Relaxed point defects in BaTi5O11 (P21/c)

Each is one defect in a periodic cell, named by the atoms that it adds and removes. Nearby atoms may have rearranged, and its site needn't be the most stable one. Unless it was free, the lattice is the bulk crystal's, which may come from another functional.

Rb in place of one Ba atom (Ba15O176RbTi80, charge -1), relaxed in r2SCAN:
272
Lattice="-2.2345 0 -15.1664 13.9724 0 -7.5787 -1.1172 -14.0913 -7.5832" pbc="T T T"
Rb 9.382 -12.908 -28.647
O 9.997 -10.383 -27.512
Ti 10.651 -9.488 -26.002
O 8.994 -12.92 -25.894
O 6.23 -12.632 -25.321
Ti 7.997 -11.632 -25.108
Ti 9.508 -6.918 -24.772
O 9.468 -10.443 -24.694
Ti 2.093 -13.96 -24.516
Ti 9.638 -13.962 -24.521
O 10.952 -8.32 -24.46
Ti 11.149 -4.575 -24.179
O 3.696 -13.075 -24.043
O 11.244 -13.075 -24.035
Ti 5.017 -11.808 -23.936
O 6.782 -10.713 -23.724
O 8.594 -8.096 -23.546
O 0.98 -12.711 -23.422
O 8.521 -12.712 -23.406
O 10.151 -5.873 -23.363
Ti 9.846 -9.324 -23.132
O 4.124 -10.533 -22.792
O 11.673 -10.532 -22.789
O -1.645 -12.87 -22.552
O 5.892 -12.865 -22.545
Ti 6.081 -4.761 -22.362
Ti -0.111 -11.647 -22.212
Ti 7.44 -11.643 -22.22
O 5.778 -8.217 -22.129
O 7.331 -5.991 -21.944
O 1.377 -10.443 -21.795
O 8.921 -10.444 -21.792
O 9.132 -3.388 -21.773
Ti 10.91 -2.256 -21.557
O 3.019 -8.499 -21.529
O 10.563 -8.499 -21.526
Ti 4.781 -9.512 -21.306
Ba 2.948 -12.929 -20.999
Ba 10.491 -12.929 -20.998
O 4.976 -5.765 -21.024
O -1.299 -10.696 -20.907
O 6.25 -10.688 -20.906
O 6.458 -3.646 -20.796
O 0.203 -12.802 -20.681
O 7.737 -12.808 -20.675
Ti 6.422 -7.171 -20.723
Ba 2.222 -5.879 -20.706
Ba 9.772 -5.877 -20.708
Ti 7.944 -2.465 -20.397
O 0.483 -8.058 -20.252
O 8.025 -8.057 -20.252
O 9.693 -1.494 -20.172
Ti 1.801 -9.323 -20.143
Ti 9.343 -9.324 -20.14
O 3.572 -10.422 -19.935
O 11.114 -10.423 -19.935
O 3.792 -3.401 -19.906
O 11.344 -3.408 -19.9
O 5.381 -13.038 -19.759
O -2.123 -13.063 -19.719
O -2.23 -8.417 -19.621
O 5.304 -8.422 -19.63
O 6.937 -1.175 -19.573
Ti 5.282 -4.594 -19.49
Ti -0.902 -11.809 -19.338
Ti 6.632 -11.807 -19.341
O -0.717 -5.814 -19.156
O 6.821 -5.822 -19.155
O 0.918 -10.598 -18.999
O 8.453 -10.598 -19.003
O 1.045 -3.485 -18.908
O 8.583 -3.497 -18.905
O 2.68 -8.268 -18.755
O 10.221 -8.269 -18.757
Ti 2.867 -2.28 -18.566
Ti 10.415 -2.282 -18.572
Ti 4.224 -9.494 -18.422
Ti 11.765 -9.496 -18.42
O 2.566 -12.915 -18.336
O 10.107 -12.921 -18.341
O 4.198 -5.667 -18.283
O 11.75 -5.665 -18.279
O 4.121 -1.053 -18.154
O 11.671 -1.066 -18.14
O -1.833 -10.686 -18
O 5.709 -10.685 -18.005
O 5.931 -3.668 -17.975
Ti 0.157 -4.763 -17.769
Ti 7.702 -4.768 -17.768
O -0.185 -12.629 -17.728
O 7.346 -12.635 -17.742
O 1.478 -6.028 -17.66
O 9.022 -6.03 -17.664
Ti 1.568 -11.621 -17.511
Ti 9.109 -11.627 -17.515
Ba -0.268 -8.207 -17.205
Ba 7.283 -8.213 -17.201
Ti 3.081 -6.916 -17.189
Ti 10.628 -6.915 -17.191
O 1.766 -1.278 -17.232
O 9.311 -1.285 -17.23
O 3.043 -10.443 -17.113
O 10.584 -10.444 -17.115
O 3.252 -3.401 -17.007
O 10.793 -3.407 -17
Ti 3.214 -13.959 -16.93
Ti 10.757 -13.958 -16.924
O 4.526 -8.323 -16.888
O 12.067 -8.317 -16.897
Ba 6.558 -1.162 -16.914
Ti 4.723 -4.576 -16.607
Ti 12.271 -4.578 -16.603
O 4.813 -13.073 -16.461
O 12.366 -13.071 -16.515
Ti -1.415 -11.808 -16.353
O -1.058 -5.589 -16.384
O 6.483 -5.592 -16.38
Ti 6.144 -11.81 -16.343
O 0.362 -10.708 -16.14
O 7.901 -10.72 -16.141
O 0.58 -3.641 -16.114
O 8.125 -3.646 -16.114
O 2.171 -8.096 -15.967
O 9.717 -8.089 -15.972
O 9.618 -12.715 -15.858
O 2.094 -12.709 -15.835
O 3.725 -5.872 -15.783
O 11.273 -5.873 -15.781
Ti 9.615 -2.452 -15.697
Ti 2.065 -2.44 -15.689
Ti 3.425 -9.323 -15.547
Ti 10.967 -9.32 -15.544
O 3.621 -1.226 -15.368
O 11.157 -1.232 -15.357
O 5.243 -10.529 -15.212
O 12.801 -10.496 -15.239
O -2.179 -3.574 -15.112
O 5.38 -3.558 -15.118
O -0.532 -12.862 -14.961
O 7.005 -12.866 -14.964
Ti -0.351 -4.758 -14.78
Ti 7.198 -4.768 -14.778
Ti 8.581 -11.654 -14.624
Ti 1.008 -11.638 -14.628
O -0.65 -8.214 -14.548
O 6.901 -8.219 -14.543
O 1.007 -1.377 -14.485
O 8.53 -1.38 -14.489
O 0.902 -5.99 -14.363
O 8.453 -5.992 -14.359
O 2.497 -10.444 -14.211
O 10.002 -10.4 -14.221
O 2.726 -3.378 -14.186
O 10.261 -3.381 -14.181
Ti 4.493 -2.28 -13.979
Ti 12.035 -2.28 -13.974
O 4.135 -8.498 -13.945
O 11.681 -8.493 -13.949
O -1.686 -1.078 -13.894
O 5.813 -1.016 -13.868
Ti -1.65 -9.506 -13.724
Ti 5.902 -9.514 -13.722
Ba 4.063 -12.927 -13.417
O -1.448 -5.764 -13.438
O 6.096 -5.765 -13.439
Ti -0.162 -0.114 -13.382
Ti 7.415 -0.125 -13.396
O -0.173 -10.686 -13.323
O 7.36 -10.691 -13.323
O 0.04 -3.643 -13.214
O 7.579 -3.645 -13.213
O 1.312 -12.807 -13.094
O 8.817 -12.806 -13.094
Ti -0.006 -7.168 -13.14
Ti 7.55 -7.177 -13.136
Ba 3.34 -5.878 -13.124
Ba 10.891 -5.885 -13.12
Ti 1.51 -2.456 -12.816
Ti 9.055 -2.467 -12.812
O 1.598 -8.058 -12.669
O 9.149 -8.052 -12.657
Ti 2.918 -9.321 -12.558
Ti 10.466 -9.337 -12.554
O 3.278 -1.454 -12.591
O 10.813 -1.457 -12.591
O 4.687 -10.421 -12.352
O 4.914 -3.401 -12.323
O 12.456 -3.403 -12.322
O -1.044 -13.034 -12.177
O 6.485 -13.044 -12.166
O -1.126 -8.421 -12.051
O 6.422 -8.422 -12.043
O 0.519 -1.173 -11.988
O 8.057 -1.172 -11.989
Ti -1.145 -4.587 -11.908
Ti 6.399 -4.598 -11.906
Ti 0.208 -11.806 -11.754
Ti 7.742 -11.816 -11.764
O 0.402 -5.818 -11.574
O 7.94 -5.82 -11.57
O 2.032 -10.599 -11.42
O 9.566 -10.588 -11.412
O 2.168 -3.489 -11.327
O 9.703 -3.493 -11.328
O 3.795 -8.268 -11.17
O 11.341 -8.259 -11.163
Ti 3.986 -2.28 -10.988
Ti 11.53 -2.277 -10.984
O 3.682 -12.917 -10.756
Ti 5.341 -9.494 -10.839
O 5.315 -5.667 -10.698
O 12.862 -5.67 -10.7
O 5.239 -1.052 -10.568
O 12.781 -1.055 -10.573
O -0.715 -10.682 -10.427
O 6.82 -10.688 -10.417
O -0.491 -3.665 -10.392
O 7.046 -3.666 -10.392
O 0.926 -12.63 -10.157
Ti 1.277 -4.763 -10.19
Ti 8.82 -4.764 -10.184
O 2.595 -6.031 -10.075
O 10.137 -6.027 -10.072
Ti 2.681 -11.622 -9.931
O 2.883 -1.279 -9.651
O 10.425 -1.283 -9.652
Ba 0.845 -8.21 -9.613
Ba 8.4 -8.214 -9.626
Ti 4.197 -6.918 -9.604
O 4.157 -10.444 -9.532
O 4.368 -3.4 -9.421
O 11.906 -3.41 -9.429
O 5.642 -8.325 -9.304
Ba 0.13 -1.157 -9.336
Ba 7.676 -1.16 -9.327
Ti 5.842 -4.579 -9.021
Ti -0.301 -11.811 -8.76
O 0.06 -5.589 -8.799
O 7.598 -5.591 -8.798
O 1.481 -10.714 -8.562
O 1.699 -3.641 -8.533
O 9.237 -3.645 -8.536
O 3.287 -8.097 -8.382
O 4.841 -5.872 -8.198
Ti 10.731 -2.45 -8.113
Ti 3.184 -2.446 -8.115
Ti 4.538 -9.327 -7.965
O 12.284 -1.25 -7.806
O 4.727 -1.224 -7.782
O -1.05 -3.557 -7.536
O 6.492 -3.556 -7.534
Ti 0.774 -4.766 -7.195
O 0.466 -8.22 -6.957
O 2.102 -1.375 -6.908
O 9.644 -1.381 -6.909
O 2.024 -5.993 -6.778
O 3.832 -3.375 -6.601
Ti 5.607 -2.277 -6.392
O -0.617 -1.014 -6.285
O 6.922 -1.014 -6.286
Ti -0.542 -9.524 -6.14
O -0.33 -5.764 -5.857
Ti 0.983 -0.123 -5.813
Ti 8.532 -0.124 -5.809
Ti 1.106 -7.18 -5.556
O 1.154 -3.642 -5.63
Ti 2.626 -2.464 -5.229
O 4.388 -1.454 -5.006
O 1.629 -1.168 -4.406
Ti -0.031 -4.596 -4.319
O 0.621 -3.665 -2.808
Ba 1.243 -1.16 -1.738

Y in place of one Ti atom (Ba8O88Ti39Y, charge -1), loosely relaxed in r2SCAN:
136
Lattice="-6.4276 0 7.581 -8.6621 0 -7.5854 0 -14.0913 0" pbc="T T T"
Ti -9.485 -2.277 -6.402
O -8.168 -1.013 -6.308
Ti -8.079 -9.535 -6.115
O -7.864 -5.739 -5.852
Ba -9.907 -12.937 -5.845
O -6.59 -10.699 -5.739
Ti -6.453 -7.171 -5.546
O -10.712 -1.439 -5.026
O -9.265 -10.478 -4.796
O -9.042 -3.357 -4.765
O -7.474 -13.052 -4.59
O -7.564 -8.431 -4.439
O -5.919 -1.182 -4.417
Ti -7.521 -4.514 -4.325
Ti -6.208 -11.842 -4.175
O -5.993 -5.786 -4.018
O -4.403 -10.604 -3.819
O -11.822 -3.464 -3.765
O -10.196 -8.394 -3.627
Ti -10.001 -2.264 -3.42
O -10.309 -12.955 -3.187
Ti -8.644 -9.574 -3.234
O -8.559 -5.484 -3.116
O -8.735 -1.056 -2.996
O -6.812 -3.581 -2.859
O -7.136 -10.741 -2.84
O -5.483 -12.655 -2.575
O -11.608 -6.035 -2.634
Ti -12.767 -4.717 -2.628
Ti -5.127 -4.741 -2.614
O -3.835 -6.046 -2.499
Ti -11.311 -11.675 -2.365
Ti -3.742 -11.627 -2.347
O -11.102 -1.274 -2.08
O -3.543 -1.267 -2.081
O -9.813 -10.541 -1.968
Ba -13.153 -8.222 -2.009
Ba -5.584 -8.211 -2.037
Y -9.799 -6.892 -1.952
O -2.262 -10.45 -1.944
O -9.625 -3.372 -1.853
Ti -9.64 -13.977 -1.761
Ti -2.1 -13.961 -1.772
O -8.281 -8.522 -1.66
Ba -6.28 -1.141 -1.744
Ti -8.078 -4.49 -1.422
O -8.038 -13.087 -1.304
Ti -6.719 -11.823 -1.18
O -13.963 -5.569 -1.231
O -6.334 -5.545 -1.243
O -12.497 -10.738 -0.977
O -4.955 -10.716 -0.977
O -12.289 -3.637 -0.974
O -4.684 -3.64 -0.963
O -3.144 -8.107 -0.795
O -10.78 -12.744 -0.684
O -3.215 -12.716 -0.679
O -10.77 -8.336 -0.622
O -1.604 -5.861 -0.626
Ti -10.796 -2.454 -0.552
Ti -3.238 -2.429 -0.542
Ti -9.454 -9.452 -0.361
Ti -1.879 -9.325 -0.383
O -8.946 -5.645 -0.423
O -9.257 -1.201 -0.214
O -1.701 -1.209 -0.211
O -7.592 -10.628 0.02
O -15.04 -3.547 0.031
O -7.364 -3.388 -0.006
O -13.402 -12.874 0.202
O -5.822 -12.883 0.191
Ti -13.213 -4.778 0.372
Ti -5.631 -4.75 0.379
Ti -11.849 -11.661 0.534
Ti -4.299 -11.64 0.535
O -13.54 -8.209 0.642
O -5.985 -8.211 0.619
O -11.871 -1.364 0.66
O -4.336 -1.37 0.663
O -11.96 -6.017 0.758
O -4.393 -5.988 0.806
O -2.797 -10.476 0.93
O -10.331 -10.565 1.021
O -10.114 -3.351 0.96
O -2.59 -3.366 0.972
O -8.723 -8.554 1.237
O -1.179 -8.513 1.225
Ti -8.353 -2.253 1.156
O -7.067 -0.96 1.311
Ti -6.965 -9.503 1.447
O -6.781 -5.729 1.665
Ba -8.792 -12.918 1.756
O -5.46 -10.68 1.842
Ti -12.99 -0.141 1.758
Ti -5.45 -0.111 1.766
O -12.772 -3.627 1.886
O -5.273 -3.636 1.944
Ti -5.313 -7.16 2.035
Ba -1.959 -5.877 2.03
O -11.55 -12.84 2.067
O -4 -12.81 2.068
Ba -9.545 -5.879 2.086
Ti -3.808 -2.453 2.34
Ti -11.319 -2.446 2.335
O -11.274 -8.076 2.503
O -3.722 -8.07 2.474
Ti -2.403 -9.352 2.6
Ti -9.946 -9.331 2.611
O -9.59 -1.421 2.568
O -8.157 -10.442 2.84
O -7.958 -3.375 2.798
O -6.358 -13.018 2.987
O -6.439 -8.424 3.118
Ti -6.498 -4.604 3.224
O -4.806 -1.164 3.169
Ti -5.102 -11.797 3.402
O -5.017 -5.821 3.541
O -3.289 -10.639 3.735
O -10.639 -3.488 3.803
O -9.067 -8.282 3.997
Ti -8.868 -2.264 4.148
Ti -7.52 -9.505 4.324
O -9.166 -12.909 4.405
O -7.586 -5.658 4.444
O -7.613 -1.04 4.581
O -6.017 -10.678 4.75
O -5.868 -3.648 4.741
O -4.408 -12.654 5.009
Ti -8.668 -6.922 5.558
O -8.495 -3.38 5.726
Ba -5.193 -1.16 5.828
O -7.217 -8.321 5.863
Ti -7.038 -4.56 6.126
O -6.928 -13.07 6.289
Ti -5.606 -11.812 6.4
O -6.48 -10.525 7.531

Y in place of one Ti atom (Ba8O88Ti39Y, charge +1), loosely relaxed in r2SCAN:
136
Lattice="-6.4276 0 7.581 -8.6621 0 -7.5854 0 -14.0913 0" pbc="T T T"
Ti -9.529 -2.247 -6.471
O -8.176 -1.009 -6.355
Ti -8.038 -9.459 -6.144
Ba -9.896 -12.909 -5.835
O -6.606 -10.702 -5.74
O -7.955 -5.902 -5.65
Ti -6.499 -7.198 -5.251
O -10.681 -1.449 -5.037
O -9.26 -10.41 -4.782
O -8.946 -3.393 -4.824
O -7.461 -13.096 -4.593
O -5.997 -1.346 -4.475
O -7.511 -8.472 -4.376
Ti -6.23 -11.837 -4.183
Ti -7.701 -4.734 -4.167
O -11.747 -3.543 -3.87
O -4.428 -10.584 -3.838
O -6.189 -6.003 -3.716
O -10.188 -8.303 -3.566
Ti -9.926 -2.283 -3.442
O -10.288 -12.919 -3.179
Ti -8.692 -9.583 -3.191
O -8.757 -5.683 -3.025
O -8.71 -1.041 -3.026
O -7.167 -10.726 -2.837
O -6.928 -3.705 -2.791
Ti -12.7 -4.794 -2.718
O -5.499 -12.637 -2.578
Ti -5.158 -4.74 -2.603
O -11.428 -6.094 -2.491
O -3.852 -6.031 -2.491
Ti -11.321 -11.666 -2.358
Ti -3.757 -11.607 -2.356
Ba -13.152 -8.255 -2.052
O -11.057 -1.294 -2.125
O -3.548 -1.239 -2.11
Ba -5.61 -8.209 -1.957
Ti -9.842 -6.965 -1.957
O -9.827 -10.474 -1.921
O -2.266 -10.438 -1.941
O -9.554 -3.392 -1.882
Ti -9.636 -13.976 -1.769
Ti -2.102 -13.926 -1.787
Ba -6.309 -1.163 -1.798
O -8.379 -8.343 -1.694
O -8.038 -13.081 -1.302
Ti -8.148 -4.599 -1.343
Ti -6.723 -11.816 -1.182
O -6.41 -5.588 -1.169
O -12.217 -3.618 -1.177
O -12.492 -10.723 -0.97
O -4.96 -10.705 -0.98
O -4.733 -3.639 -0.993
O -3.129 -8.101 -0.783
O -10.774 -12.738 -0.681
O -3.225 -12.692 -0.69
O -10.73 -8.111 -0.735
O -1.569 -5.856 -0.675
O -9.201 -5.868 -0.56
Ti -10.803 -2.489 -0.599
Ti -3.288 -2.384 -0.561
Ti -1.849 -9.333 -0.374
Ti -9.443 -9.348 -0.34
O -9.258 -1.205 -0.232
O -1.747 -1.17 -0.222
O -7.629 -10.545 -0.036
O -7.448 -3.506 0.034
O -13.397 -12.871 0.193
O -5.838 -12.85 0.2
Ti -5.609 -4.782 0.349
Y -13.456 -4.717 0.272
Ti -11.859 -11.673 0.532
Ti -4.29 -11.626 0.525
O -5.99 -8.218 0.621
O -11.918 -1.505 0.646
O -4.347 -1.35 0.629
O -13.448 -8.091 0.724
O -4.385 -6.027 0.741
O -2.789 -10.449 0.947
O -10.083 -3.363 0.935
O -2.604 -3.344 0.925
O -10.367 -10.469 0.976
Ti -8.351 -2.248 1.124
O -8.726 -8.513 1.224
O -1.149 -8.49 1.23
O -7.053 -0.972 1.276
Ti -6.959 -9.514 1.446
O -11.822 -5.367 1.578
Ba -8.783 -12.902 1.733
O -6.731 -5.74 1.664
O -5.476 -10.677 1.84
Ti -13.006 -0.184 1.757
Ti -5.446 -0.108 1.751
O -5.255 -3.607 1.881
Ti -5.312 -7.169 2.022
Ba -2.021 -5.881 1.994
O -11.56 -12.86 2.062
O -3.996 -12.796 2.061
Ba -9.341 -5.936 2.135
O -12.428 -4.123 2.152
Ti -11.179 -2.457 2.343
Ti -3.751 -2.443 2.335
O -3.712 -8.074 2.479
O -11.226 -8.005 2.462
Ti -9.962 -9.327 2.616
Ti -2.383 -9.324 2.614
O -9.603 -1.417 2.554
O -8.178 -10.418 2.821
O -7.93 -3.342 2.792
O -6.349 -13.027 2.987
O -6.442 -8.413 3.113
Ti -6.409 -4.5 3.137
O -4.775 -1.163 3.141
Ti -5.099 -11.799 3.387
O -4.892 -5.794 3.451
O -3.268 -10.609 3.747
O -10.622 -3.473 3.873
O -9.068 -8.268 3.999
Ti -8.837 -2.261 4.173
Ti -7.52 -9.504 4.327
O -9.177 -12.883 4.391
O -7.589 -5.62 4.363
O -7.604 -1.016 4.582
O -6.02 -10.677 4.737
O -5.805 -3.624 4.66
O -4.391 -12.634 5.008
Ti -8.702 -6.959 5.568
O -8.54 -3.373 5.687
Ba -5.175 -1.14 5.782
O -7.218 -8.32 5.852
Ti -7.108 -4.602 5.921
O -5.344 -5.66 6.069
O -6.938 -13.035 6.292
Ti -5.603 -11.799 6.394
O -6.446 -10.465 7.52
O -6.501 -3.441 7.453

Y in place of one Ti atom (Ba8O88Ti39Y, charge +3, atomic moments summing to 1.7 μB), loosely relaxed in r2SCAN:
136
Lattice="-6.4276 0 7.581 -8.6621 0 -7.5854 0 -14.0913 0" pbc="T T T"
Ti -9.518 -2.207 -6.391
O -8.148 -1.01 -6.332
Ti -8.097 -9.534 -6.162
O -7.755 -5.733 -5.927
Ba -9.898 -12.932 -5.845
O -6.622 -10.681 -5.725
Ti -6.596 -7.26 -5.279
O -10.689 -1.436 -5.027
O -9.254 -10.492 -4.796
O -8.996 -3.345 -4.803
O -7.474 -13.069 -4.596
Ti -7.475 -4.46 -4.356
O -5.913 -1.215 -4.439
O -7.622 -8.399 -4.306
Ti -6.242 -11.826 -4.214
O -5.978 -5.798 -4.059
O -4.432 -10.591 -3.83
O -11.773 -3.52 -3.78
O -10.246 -8.479 -3.563
Ti -9.956 -2.292 -3.4
O -10.282 -12.917 -3.175
Ti -8.737 -9.733 -3.181
O -8.54 -5.498 -3.202
O -8.716 -1.055 -3
O -6.797 -3.597 -2.867
O -7.182 -10.776 -2.813
O -5.493 -12.683 -2.586
Ti -12.724 -4.729 -2.626
Ti -5.084 -4.75 -2.628
O -11.596 -6.125 -2.492
O -3.827 -6.065 -2.528
Ti -11.373 -11.709 -2.363
Ti -3.779 -11.649 -2.37
Y -9.656 -6.911 -2.133
O -11.077 -1.297 -2.099
O -3.53 -1.276 -2.098
Ba -5.584 -8.246 -1.97
O -9.904 -10.493 -1.856
O -2.302 -10.461 -1.919
O -9.597 -3.399 -1.866
Ti -9.634 -13.983 -1.78
Ti -2.093 -13.959 -1.795
Ba -6.27 -1.186 -1.759
O -8.35 -8.584 -1.578
Ti -8.062 -4.492 -1.419
O -8.042 -13.103 -1.286
O -6.318 -5.563 -1.27
Ti -6.643 -11.938 -1.203
O -13.956 -5.577 -1.212
O -4.972 -10.751 -0.973
O -12.526 -10.705 -0.988
O -12.289 -3.662 -0.972
O -4.663 -3.657 -0.991
O -3.158 -8.102 -0.776
O -10.806 -12.747 -0.68
O -3.22 -12.728 -0.687
O -1.606 -5.874 -0.655
O -8.927 -5.718 -0.482
Ti -10.772 -2.439 -0.54
Ti -3.233 -2.416 -0.542
Ti -9.062 -9.747 -0.251
Ti -1.896 -9.324 -0.343
O -11.274 -6.844 -0.202
O -9.244 -1.228 -0.223
O -1.699 -1.197 -0.223
O -15.041 -3.511 -0.027
O -7.344 -3.443 -0.004
O -7.567 -10.705 0.095
O -5.804 -12.926 0.19
O -13.42 -12.849 0.197
Ti -5.61 -4.759 0.32
Ti -13.529 -4.506 0.279
Ti -11.876 -11.673 0.498
Ti -4.262 -11.69 0.52
O -5.982 -8.208 0.645
O -11.78 -6.045 0.603
O -11.848 -1.378 0.646
O -13.499 -8.176 0.726
O -4.312 -1.386 0.665
O -4.372 -6.001 0.779
O -2.803 -10.483 0.942
O -10.088 -3.386 0.945
O -10.381 -10.481 0.956
O -2.559 -3.361 0.957
Ti -8.332 -2.275 1.15
O -8.768 -8.546 1.164
O -1.184 -8.515 1.251
O -7.045 -0.997 1.298
Ti -6.84 -9.474 1.607
O -6.732 -5.723 1.671
Ba -8.8 -12.967 1.767
O -5.441 -10.69 1.848
O -12.712 -3.678 1.826
Ti -12.977 -0.15 1.764
Ti -5.443 -0.146 1.777
O -5.233 -3.635 1.906
Ti -5.284 -7.109 2.021
Ba -1.942 -5.858 1.963
O -11.562 -12.817 2.059
O -4.002 -12.825 2.072
Ba -9.375 -5.87 2.189
Ti -11.273 -2.456 2.324
Ti -3.756 -2.447 2.343
O -3.724 -8.066 2.499
O -11.308 -8.037 2.458
O -9.574 -1.443 2.547
Ti -2.455 -9.366 2.607
Ti -10.002 -9.317 2.592
O -8.203 -10.422 2.816
O -7.92 -3.385 2.801
O -6.361 -13.048 2.979
O -6.447 -8.433 3.144
Ti -6.39 -4.512 3.154
O -4.781 -1.192 3.172
Ti -5.116 -11.827 3.396
O -4.951 -5.816 3.544
O -3.309 -10.658 3.74
O -10.618 -3.508 3.788
O -9.097 -8.292 3.982
Ti -8.852 -2.255 4.147
O -9.175 -12.903 4.393
Ti -7.62 -9.594 4.374
O -7.55 -5.664 4.427
O -7.601 -1.03 4.566
O -6.057 -10.702 4.731
O -5.799 -3.664 4.732
O -4.42 -12.666 5.018
Ba -4.632 -8.241 5.458
Ti -8.688 -6.971 5.559
O -8.49 -3.384 5.707
Ba -5.185 -1.145 5.818
O -7.255 -8.347 5.856
Ti -7.112 -4.626 5.972
O -6.943 -13.055 6.289
Ti -5.627 -11.806 6.391
O -6.496 -10.486 7.518

Y in place of one Ti atom (Ba8O88Ti39Y, atomic moments summing to 0.8 μB), loosely relaxed in r2SCAN:
136
Lattice="-6.4276 0 7.581 -8.6621 0 -7.5854 0 -14.0913 0" pbc="T T T"
Ti -9.476 -2.282 -6.399
O -8.163 -1.012 -6.313
Ti -8.093 -9.533 -6.147
O -7.846 -5.744 -5.87
Ba -9.908 -12.942 -5.836
O -6.599 -10.689 -5.738
Ti -6.433 -7.153 -5.583
O -10.7 -1.436 -5.027
O -9.268 -10.463 -4.789
O -9.029 -3.357 -4.765
O -7.488 -13.055 -4.594
O -7.555 -8.424 -4.435
O -5.92 -1.181 -4.42
Ti -7.514 -4.533 -4.325
Ti -6.243 -11.839 -4.185
O -5.984 -5.795 -4.031
O -4.423 -10.584 -3.812
O -11.809 -3.463 -3.762
O -10.182 -8.367 -3.629
Ti -9.987 -2.26 -3.422
Ti -8.6 -9.51 -3.282
O -10.276 -12.893 -3.169
O -8.564 -5.513 -3.118
O -8.733 -1.034 -2.994
O -6.816 -3.594 -2.857
O -7.184 -10.759 -2.825
O -5.498 -12.652 -2.576
O -11.589 -6.039 -2.608
Ti -12.746 -4.712 -2.623
Ti -5.121 -4.736 -2.612
O -3.826 -6.036 -2.501
Ti -11.365 -11.687 -2.36
Ti -3.765 -11.634 -2.352
Ba -13.217 -8.214 -2.064
O -11.095 -1.265 -2.086
O -3.543 -1.267 -2.082
Ba -5.563 -8.189 -2.035
O -9.909 -10.433 -1.917
O -2.286 -10.447 -1.936
Y -9.779 -6.901 -1.936
O -9.611 -3.368 -1.855
Ti -9.635 -13.971 -1.751
Ti -2.094 -13.972 -1.778
O -8.248 -8.521 -1.652
Ba -6.28 -1.156 -1.748
Ti -8.078 -4.499 -1.418
O -8.043 -13.078 -1.279
Ti -6.701 -11.841 -1.18
O -13.955 -5.568 -1.235
O -6.329 -5.544 -1.242
O -12.54 -10.738 -0.968
O -4.969 -10.718 -0.972
O -12.28 -3.634 -0.976
O -4.682 -3.638 -0.967
O -3.155 -8.091 -0.79
O -10.796 -12.733 -0.685
O -3.224 -12.713 -0.677
O -10.813 -8.541 -0.749
O -1.597 -5.86 -0.623
Ti -10.781 -2.445 -0.56
Ti -3.229 -2.427 -0.539
Ti -1.908 -9.313 -0.368
O -8.949 -5.662 -0.416
Ti -9.257 -9.57 -0.318
O -9.256 -1.192 -0.215
O -1.697 -1.211 -0.215
O -7.598 -10.619 0.033
O -0.083 -10.534 -0.044
O -15.022 -3.55 0.029
O -7.365 -3.4 -0.003
O -13.405 -12.869 0.205
O -5.824 -12.884 0.196
Ti -13.206 -4.769 0.357
Ti -5.626 -4.742 0.378
Ti -4.283 -11.66 0.524
Ti -11.852 -11.645 0.533
O -13.541 -8.215 0.626
O -5.979 -8.203 0.626
O -11.941 -6.044 0.714
O -11.866 -1.361 0.658
O -4.328 -1.367 0.665
O -4.385 -5.983 0.806
O -2.812 -10.467 0.944
O -10.295 -10.582 1.019
O -2.582 -3.366 0.972
O -10.107 -3.346 0.956
O -8.747 -8.526 1.193
O -1.18 -8.508 1.223
Ti -8.344 -2.262 1.162
O -7.061 -0.967 1.31
Ti -6.905 -9.477 1.51
O -6.773 -5.725 1.666
Ti -12.984 -0.145 1.749
Ba -8.802 -12.934 1.768
O -5.468 -10.677 1.843
Ti -5.445 -0.124 1.77
O -12.76 -3.642 1.883
O -5.262 -3.634 1.946
Ti -5.295 -7.132 2.038
Ba -1.944 -5.873 2.034
O -11.564 -12.826 2.071
O -4.006 -12.804 2.075
Ba -9.534 -5.852 2.116
Ti -3.797 -2.452 2.342
Ti -11.317 -2.444 2.332
O -11.268 -8.075 2.453
O -3.722 -8.065 2.493
Ti -2.407 -9.353 2.614
Ti -9.961 -9.339 2.614
O -9.589 -1.423 2.566
O -8.172 -10.421 2.83
O -7.954 -3.376 2.798
O -6.365 -13.02 2.985
O -6.447 -8.425 3.123
Ti -6.485 -4.599 3.224
O -4.799 -1.163 3.174
Ti -5.123 -11.794 3.396
O -5.007 -5.825 3.547
O -3.306 -10.624 3.742
O -10.637 -3.482 3.805
O -9.085 -8.284 3.99
Ti -8.872 -2.269 4.149
O -9.177 -12.903 4.408
Ti -7.562 -9.529 4.354
O -7.574 -5.66 4.442
O -7.616 -1.034 4.575
O -6.04 -10.687 4.748
O -5.856 -3.647 4.741
O -4.407 -12.655 5.007
Ti -8.66 -6.906 5.561
O -8.487 -3.38 5.724
Ba -5.193 -1.164 5.833
O -7.236 -8.325 5.864
Ti -7.031 -4.558 6.124
O -6.934 -13.074 6.292
Ti -5.62 -11.811 6.414
